Relaxed structures: Fm-3m CaO(100) on F-43m CdTe(110)

8 cells of CaO(100) on 3 of CdTe(110), with [011] along [001]; the film is strained by +2.1% and −3.7% in the plane and +0.5% along its normal. The learned potential PET-MAD placed the film on the substrate, for up to three pairs of terminations. DFT then relaxed up to 6 Å on each side of the interface, with the rest of the substrate held and the rest of the film rigid, and the same atoms of each slab alone.

The interface (64 Ca, 30 Cd, 64 O and 30 Te atoms), relaxed in r2SCAN+rVV10:
188
Lattice="0 6.5269 0 -13.8457 0 0 0 0 56" pbc="T T F"
Te -9.233 5.041 7.582
Te -4.618 5.041 7.582
Te -0.002 5.041 7.582
Cd -11.542 3.733 8.388
Cd -6.927 3.733 8.388
Cd -2.311 3.733 8.388
Cd -9.231 6.459 10.002
Cd -4.616 6.459 10.002
Cd -0.001 6.459 10.002
Te -11.541 1.579 10.13
Te -6.926 1.579 10.13
Te -2.31 1.579 10.13
Cd -11.538 3.264 12.392
Cd -6.923 3.264 12.392
Cd -2.308 3.264 12.392
Te -9.23 4.895 12.392
Te -4.615 4.895 12.392
Te 0 4.895 12.392
Cd -9.23 0 14.7
Cd -4.615 0 14.7
Cd 0 0 14.7
Te -11.538 1.632 14.7
Te -6.923 1.632 14.7
Te -2.308 1.632 14.7
Cd -11.538 3.264 17.008
Cd -6.923 3.264 17.008
Cd -2.308 3.264 17.008
Te -9.23 4.895 17.008
Te -4.615 4.895 17.008
Te 0 4.895 17.008
Cd -9.23 0 19.315
Cd -4.615 0 19.315
Cd 0 0 19.315
Te -11.538 1.632 19.315
Te -6.923 1.632 19.315
Te -2.308 1.632 19.315
Cd -11.538 3.264 21.623
Cd -6.923 3.264 21.623
Cd -2.308 3.264 21.623
Te -9.23 4.895 21.623
Te -4.615 4.895 21.623
Te 0 4.895 21.623
Cd -9.23 0 23.93
Cd -4.615 0 23.93
Cd 0 0 23.93
Te -11.538 1.632 23.93
Te -6.923 1.632 23.93
Te -2.308 1.632 23.93
Cd -11.763 3.314 26.177
Cd -2.073 3.307 26.184
Te -9.282 4.786 26.158
Te -4.554 4.782 26.156
Cd -6.92 3.243 26.258
Te -13.842 5.147 26.447
Cd -9.278 0.408 27.871
Cd -4.552 0.405 27.869
Te -11.528 1.826 28.52
Te -2.296 1.812 28.525
Te -6.914 1.681 28.59
Cd -13.827 0.211 28.997
O -13.813 6.358 31.194
Ca -12.013 1.521 31.648
Ca -12.022 4.707 31.597
Ca -1.754 4.707 31.601
Ca -8.596 1.501 31.659
Ca -5.178 1.501 31.659
Ca -1.764 1.521 31.651
O -13.811 3.112 31.726
Ca -8.594 4.749 31.692
Ca -5.18 4.75 31.694
O -10.339 6.373 31.701
O -3.436 6.373 31.705
O -10.325 3.133 31.775
O -6.886 3.142 31.792
O -3.45 3.134 31.778
O -6.887 6.38 31.75
O -12.103 1.466 34.022
O -1.671 1.466 34.023
Ca -13.81 3.124 34.02
O -12.106 4.776 34.001
O -1.668 4.776 34.002
Ca -10.342 6.383 34.035
Ca -3.433 6.383 34.037
O -8.627 1.488 34.056
O -5.148 1.488 34.056
Ca -10.339 3.123 34.059
Ca -6.887 3.12 34.069
Ca -3.436 3.123 34.06
O -8.626 4.757 34.064
O -5.149 4.757 34.065
Ca -13.81 6.381 34.079
Ca -6.887 6.39 34.059
Ca -12.079 1.49 36.444
Ca -8.618 1.49 36.444
Ca -5.157 1.49 36.444
Ca -1.695 1.49 36.444
O -13.81 3.122 36.444
O -10.349 3.122 36.444
O -6.887 3.122 36.444
O -3.426 3.122 36.444
Ca -12.079 4.754 36.444
Ca -8.618 4.754 36.444
Ca -5.157 4.754 36.444
Ca -1.695 4.754 36.444
O -13.81 6.385 36.444
O -10.349 6.385 36.444
O -6.887 6.385 36.444
O -3.426 6.385 36.444
O -12.079 1.49 38.853
O -8.618 1.49 38.853
O -5.157 1.49 38.853
O -1.695 1.49 38.853
Ca -13.81 3.122 38.853
Ca -10.349 3.122 38.853
Ca -6.887 3.122 38.853
Ca -3.426 3.122 38.853
O -12.079 4.754 38.853
O -8.618 4.754 38.853
O -5.157 4.754 38.853
O -1.695 4.754 38.853
Ca -13.81 6.385 38.853
Ca -10.349 6.385 38.853
Ca -6.887 6.385 38.853
Ca -3.426 6.385 38.853
Ca -12.079 1.49 41.262
Ca -8.618 1.49 41.262
Ca -5.157 1.49 41.262
Ca -1.695 1.49 41.262
O -13.81 3.122 41.262
O -10.349 3.122 41.262
O -6.887 3.122 41.262
O -3.426 3.122 41.262
Ca -12.079 4.754 41.262
Ca -8.618 4.754 41.262
Ca -5.157 4.754 41.262
Ca -1.695 4.754 41.262
O -13.81 6.385 41.262
O -10.349 6.385 41.262
O -6.887 6.385 41.262
O -3.426 6.385 41.262
O -12.079 1.49 43.671
O -8.618 1.49 43.671
O -5.157 1.49 43.671
O -1.695 1.49 43.671
Ca -13.81 3.122 43.671
Ca -10.349 3.122 43.671
Ca -6.887 3.122 43.671
Ca -3.426 3.122 43.671
O -12.079 4.754 43.671
O -8.618 4.754 43.671
O -5.157 4.754 43.671
O -1.695 4.754 43.671
Ca -13.81 6.385 43.671
Ca -10.349 6.385 43.671
Ca -6.887 6.385 43.671
Ca -3.426 6.385 43.671
Ca -12.079 1.489 46.068
Ca -8.618 1.489 46.068
Ca -5.157 1.489 46.068
Ca -1.695 1.489 46.068
O -13.811 3.122 46.057
O -10.35 3.122 46.057
O -6.888 3.122 46.057
O -3.427 3.122 46.057
Ca -12.079 4.753 46.068
Ca -8.618 4.753 46.068
Ca -5.157 4.753 46.068
Ca -1.695 4.753 46.068
O -13.811 6.386 46.057
O -10.35 6.386 46.057
O -6.888 6.386 46.057
O -3.427 6.386 46.057
O -12.08 1.488 48.408
O -8.618 1.488 48.408
O -5.157 1.488 48.408
O -1.696 1.488 48.408
Ca -13.809 3.119 48.443
Ca -10.348 3.119 48.443
Ca -6.887 3.119 48.443
Ca -3.425 3.119 48.443
O -12.08 4.751 48.408
O -8.618 4.751 48.408
O -5.157 4.751 48.408
O -1.696 4.751 48.408
Ca -13.809 6.383 48.443
Ca -10.348 6.383 48.443
Ca -6.887 6.383 48.443
Ca -3.425 6.383 48.443

The strained slab of Fm-3m CaO(100) alone (64 Ca and 64 O atoms), relaxed in r2SCAN+rVV10:
128
Lattice="0 6.5269 0 -13.8457 0 0 0 0 30.24" pbc="T T F"
Ca -12.076 1.492 6.745
Ca -8.615 1.492 6.745
Ca -5.154 1.492 6.745
Ca -1.692 1.492 6.745
Ca -12.076 4.755 6.745
Ca -8.615 4.755 6.745
Ca -5.154 4.755 6.745
Ca -1.692 4.755 6.745
O -13.807 3.124 6.767
O -10.346 3.124 6.767
O -6.884 3.124 6.767
O -3.423 3.124 6.767
O -13.807 6.387 6.767
O -10.346 6.387 6.767
O -6.884 6.387 6.767
O -3.423 6.387 6.767
O -12.076 1.492 9.103
O -8.615 1.492 9.103
O -5.154 1.492 9.103
O -1.692 1.492 9.103
Ca -13.807 3.124 9.113
Ca -10.346 3.124 9.113
Ca -6.884 3.124 9.113
Ca -3.423 3.124 9.113
O -12.076 4.756 9.103
O -8.615 4.756 9.103
O -5.154 4.756 9.103
O -1.692 4.756 9.103
Ca -13.807 6.387 9.113
Ca -10.346 6.387 9.113
Ca -6.884 6.387 9.113
Ca -3.423 6.387 9.113
Ca -12.076 1.493 11.507
Ca -8.615 1.493 11.507
Ca -5.154 1.493 11.507
Ca -1.692 1.493 11.507
O -13.807 3.125 11.507
O -10.346 3.125 11.507
O -6.884 3.125 11.507
O -3.423 3.125 11.507
Ca -12.076 4.756 11.507
Ca -8.615 4.756 11.507
Ca -5.154 4.756 11.507
Ca -1.692 4.756 11.507
O -13.807 6.388 11.507
O -10.346 6.388 11.507
O -6.884 6.388 11.507
O -3.423 6.388 11.507
O -12.076 1.493 13.916
O -8.615 1.493 13.916
O -5.154 1.493 13.916
O -1.692 1.493 13.916
Ca -13.807 3.125 13.916
Ca -10.346 3.125 13.916
Ca -6.884 3.125 13.916
Ca -3.423 3.125 13.916
O -12.076 4.756 13.916
O -8.615 4.756 13.916
O -5.154 4.756 13.916
O -1.692 4.756 13.916
Ca -13.807 6.388 13.916
Ca -10.346 6.388 13.916
Ca -6.884 6.388 13.916
Ca -3.423 6.388 13.916
Ca -12.076 1.493 16.325
Ca -8.615 1.493 16.325
Ca -5.154 1.493 16.325
Ca -1.692 1.493 16.325
O -13.807 3.125 16.325
O -10.346 3.125 16.325
O -6.884 3.125 16.325
O -3.423 3.125 16.325
Ca -12.076 4.756 16.325
Ca -8.615 4.756 16.325
Ca -5.154 4.756 16.325
Ca -1.692 4.756 16.325
O -13.807 6.388 16.325
O -10.346 6.388 16.325
O -6.884 6.388 16.325
O -3.423 6.388 16.325
O -12.076 1.493 18.734
O -8.615 1.493 18.734
O -5.154 1.493 18.734
O -1.692 1.493 18.734
Ca -13.807 3.125 18.734
Ca -10.346 3.125 18.734
Ca -6.884 3.125 18.734
Ca -3.423 3.125 18.734
O -12.076 4.756 18.734
O -8.615 4.756 18.734
O -5.154 4.756 18.734
O -1.692 4.756 18.734
Ca -13.807 6.388 18.734
Ca -10.346 6.388 18.734
Ca -6.884 6.388 18.734
Ca -3.423 6.388 18.734
Ca -12.076 1.492 21.131
Ca -8.615 1.492 21.131
Ca -5.153 1.492 21.131
Ca -1.692 1.492 21.131
O -13.808 3.125 21.12
O -10.346 3.125 21.12
O -6.885 3.125 21.12
O -3.424 3.125 21.12
Ca -12.076 4.756 21.131
Ca -8.615 4.756 21.131
Ca -5.153 4.756 21.131
Ca -1.692 4.756 21.131
O -13.808 6.388 21.12
O -10.346 6.388 21.12
O -6.885 6.388 21.12
O -3.424 6.388 21.12
O -12.077 1.491 23.471
O -8.615 1.491 23.471
O -5.154 1.491 23.471
O -1.692 1.491 23.471
Ca -13.806 3.122 23.506
Ca -10.345 3.122 23.506
Ca -6.884 3.122 23.506
Ca -3.422 3.122 23.506
O -12.077 4.754 23.471
O -8.615 4.754 23.471
O -5.154 4.754 23.471
O -1.692 4.754 23.471
Ca -13.806 6.386 23.506
Ca -10.345 6.386 23.506
Ca -6.884 6.386 23.506
Ca -3.422 6.386 23.506
